Relaxed structures: P-31m Ta2N(10-10) on F-43m GaP(110)

3 cells of Ta2N(10-10) on 4 of GaP(110), with [1-210] along [001]; the film is strained by +4.1% and +2.9% in the plane and −3.1% along its normal. The learned potential PET-MAD placed the film on the substrate, for up to three pairs of terminations. DFT then relaxed up to 6 Å on each side of the interface, with the rest of the substrate held and the rest of the film rigid, and the same atoms of each slab alone.

The interface (40 Ga, 27 N, 40 P and 54 Ta atoms), relaxed in r2SCAN+rVV10:
161
Lattice="0 5.4344 0 -15.3709 0 0 0 0 44.8" pbc="T T F"
P -11.534 1.202 6.78
P -7.692 1.202 6.78
P -3.849 1.202 6.78
P -0.006 1.202 6.78
Ga -13.455 2.338 7.38
Ga -9.613 2.338 7.38
Ga -5.77 2.338 7.38
Ga -1.927 2.338 7.38
Ga -11.529 0.001 8.829
Ga -7.686 0.001 8.829
Ga -3.843 0.001 8.829
Ga -0.001 0.001 8.829
P -13.452 4.078 8.915
P -9.609 4.078 8.915
P -5.766 4.078 8.915
P -1.924 4.078 8.915
P -11.529 1.336 10.806
P -7.686 1.336 10.806
P -3.843 1.336 10.806
P -0.001 1.336 10.806
Ga -13.448 2.704 10.844
Ga -9.606 2.704 10.844
Ga -5.763 2.704 10.844
Ga -1.92 2.704 10.844
Ga -11.528 0 12.742
Ga -7.685 0 12.742
Ga -3.843 0 12.742
Ga 0 0 12.742
P -13.45 4.076 12.742
P -9.607 4.076 12.742
P -5.764 4.076 12.742
P -1.921 4.076 12.742
P -11.528 1.359 14.664
P -7.685 1.359 14.664
P -3.843 1.359 14.664
P 0 1.359 14.664
Ga -13.45 2.717 14.664
Ga -9.607 2.717 14.664
Ga -5.764 2.717 14.664
Ga -1.921 2.717 14.664
Ga -11.528 0 16.585
Ga -7.685 0 16.585
Ga -3.843 0 16.585
Ga 0 0 16.585
P -13.45 4.076 16.585
P -9.607 4.076 16.585
P -5.764 4.076 16.585
P -1.921 4.076 16.585
P -11.528 1.359 18.506
P -7.685 1.359 18.506
P -3.843 1.359 18.506
P 0 1.359 18.506
Ga -13.45 2.717 18.506
Ga -9.607 2.717 18.506
Ga -5.764 2.717 18.506
Ga -1.921 2.717 18.506
Ga -3.838 5.362 20.33
Ga -7.736 0.01 20.415
P -5.813 4.117 20.376
P -1.885 4.098 20.398
Ga -15.352 0.039 20.468
P -13.457 4.048 20.462
P -9.623 4.044 20.479
Ga -11.541 5.418 20.47
P -3.853 1.472 22.045
Ga -5.796 2.715 22.225
P -7.691 1.34 22.349
Ga -1.947 2.798 22.34
P -0.041 1.392 22.435
Ga -13.427 2.683 22.406
Ga -9.656 2.67 22.423
P -11.524 1.258 22.47
Ga -4.179 0.49 24.023
P -5.619 3.93 24.223
P -2.203 4.214 24.197
Ga -7.549 5.322 24.208
P -13.262 4.027 24.316
Ga -0.272 0.119 24.426
Ga -11.294 0.117 24.608
P -9.866 3.416 24.65
Ta -11.854 3.17 26.299
Ta -6.789 3.222 26.344
Ta -3.829 5.065 26.33
N -2.673 1.415 26.397
N -13.01 1.467 26.419
N -7.848 1.47 26.402
Ta -1.653 3.162 26.4
Ta -14.013 5.087 26.422
Ta -8.972 5.08 26.357
N -5.28 4.129 27.625
N -0.158 4.13 27.645
Ta -11.613 0.519 27.712
Ta -6.518 0.561 27.75
N -10.421 4.101 27.69
Ta -1.372 0.534 27.764
Ta -14.308 2.32 27.796
Ta -9.184 2.324 27.777
Ta -4.035 2.281 27.763
N -12.954 1.423 29.239
N -7.849 1.427 29.235
N -2.718 1.415 29.241
Ta -11.704 3.244 29.229
Ta -6.545 3.253 29.239
Ta -4.027 5.012 29.239
Ta -1.434 3.255 29.261
Ta -9.151 5.027 29.254
Ta -14.263 5.052 29.28
Ta -11.675 0.53 30.727
Ta -6.566 0.523 30.731
Ta -1.452 0.53 30.748
Ta -9.108 2.323 30.747
Ta -3.999 2.319 30.739
N -7.839 4.145 30.739
N -2.733 4.143 30.744
N -12.959 4.152 30.744
Ta -14.24 2.331 30.756
N -10.403 1.427 32.217
N -5.279 1.427 32.217
N -0.155 1.427 32.217
Ta -11.657 3.222 32.219
Ta -6.533 3.222 32.219
Ta -1.41 3.222 32.219
Ta -14.279 5.068 32.218
Ta -9.155 5.068 32.218
Ta -4.032 5.068 32.218
Ta -11.69 0.531 33.678
Ta -6.566 0.531 33.678
Ta -1.442 0.531 33.678
Ta -14.238 2.325 33.676
Ta -9.114 2.325 33.676
Ta -3.99 2.325 33.676
N -12.963 4.148 33.678
N -7.84 4.148 33.678
N -2.716 4.148 33.678
N -12.964 1.428 35.173
N -7.84 1.428 35.173
N -2.716 1.428 35.173
Ta -11.686 3.26 35.187
Ta -6.562 3.26 35.187
Ta -1.438 3.26 35.187
Ta -14.244 5.033 35.185
Ta -9.121 5.033 35.185
Ta -3.997 5.033 35.185
Ta -14.318 2.355 36.65
Ta -9.195 2.355 36.65
Ta -4.071 2.355 36.65
Ta -11.612 0.493 36.653
Ta -6.488 0.493 36.653
Ta -1.365 0.493 36.653
N -10.401 4.141 36.773
N -5.277 4.141 36.773
N -0.153 4.141 36.773
Ta -13.985 5.12 37.944
Ta -8.862 5.12 37.944
Ta -3.738 5.12 37.944
Ta -11.938 3.163 37.951
Ta -6.814 3.163 37.951
Ta -1.69 3.163 37.951
N -12.966 1.429 38.08
N -7.843 1.429 38.08
N -2.719 1.429 38.08

The strained slab of P-31m Ta2N(10-10) alone (27 N and 54 Ta atoms), relaxed in r2SCAN+rVV10:
81
Lattice="0 5.4344 0 -15.3709 0 0 0 0 25.6" pbc="T T F"
N -12.991 1.428 6.98
N -7.867 1.428 6.98
N -2.743 1.428 6.98
Ta -11.922 3.134 7.052
Ta -6.798 3.134 7.052
Ta -1.675 3.134 7.052
Ta -14.059 5.155 7.052
Ta -8.935 5.155 7.053
Ta -3.812 5.155 7.052
N -10.429 4.145 8.222
N -5.305 4.145 8.222
N -0.181 4.145 8.222
Ta -11.636 0.511 8.337
Ta -6.512 0.511 8.337
Ta -1.389 0.511 8.337
Ta -14.346 2.343 8.337
Ta -9.223 2.343 8.337
Ta -4.099 2.343 8.337
N -12.99 1.427 9.83
N -7.867 1.427 9.83
N -2.743 1.427 9.83
Ta -11.72 3.263 9.806
Ta -6.596 3.262 9.806
Ta -1.472 3.262 9.806
Ta -14.262 5.027 9.806
Ta -9.138 5.027 9.806
Ta -4.015 5.027 9.806
Ta -11.718 0.529 11.324
Ta -6.594 0.529 11.324
Ta -1.471 0.529 11.324
Ta -14.262 2.327 11.324
Ta -9.139 2.327 11.324
Ta -4.015 2.327 11.324
N -12.99 4.145 11.34
N -7.867 4.145 11.34
N -2.743 4.145 11.34
N -10.426 1.426 12.8
N -5.302 1.426 12.8
N -0.179 1.426 12.8
Ta -11.68 3.221 12.802
Ta -6.557 3.221 12.802
Ta -1.433 3.221 12.802
Ta -14.302 5.067 12.802
Ta -9.179 5.067 12.802
Ta -4.055 5.067 12.802
Ta -11.713 0.53 14.262
Ta -6.589 0.53 14.262
Ta -1.466 0.53 14.262
Ta -14.261 2.325 14.259
Ta -9.137 2.325 14.259
Ta -4.014 2.325 14.259
N -12.987 4.148 14.262
N -7.863 4.148 14.262
N -2.74 4.148 14.262
N -12.987 1.427 15.756
N -7.863 1.427 15.756
N -2.74 1.427 15.756
Ta -11.709 3.26 15.771
Ta -6.585 3.26 15.771
Ta -1.462 3.26 15.771
Ta -14.268 5.032 15.768
Ta -9.144 5.032 15.768
Ta -4.021 5.032 15.768
Ta -11.635 0.492 17.237
Ta -6.512 0.492 17.237
Ta -1.388 0.492 17.237
Ta -14.342 2.355 17.233
Ta -9.218 2.355 17.233
Ta -4.094 2.355 17.233
N -10.424 4.141 17.356
N -5.301 4.141 17.356
N -0.177 4.141 17.356
Ta -11.961 3.163 18.534
Ta -6.837 3.163 18.534
Ta -1.714 3.163 18.534
Ta -14.009 5.12 18.528
Ta -8.885 5.12 18.528
Ta -3.761 5.12 18.528
N -12.99 1.428 18.663
N -7.866 1.428 18.663
N -2.743 1.428 18.663
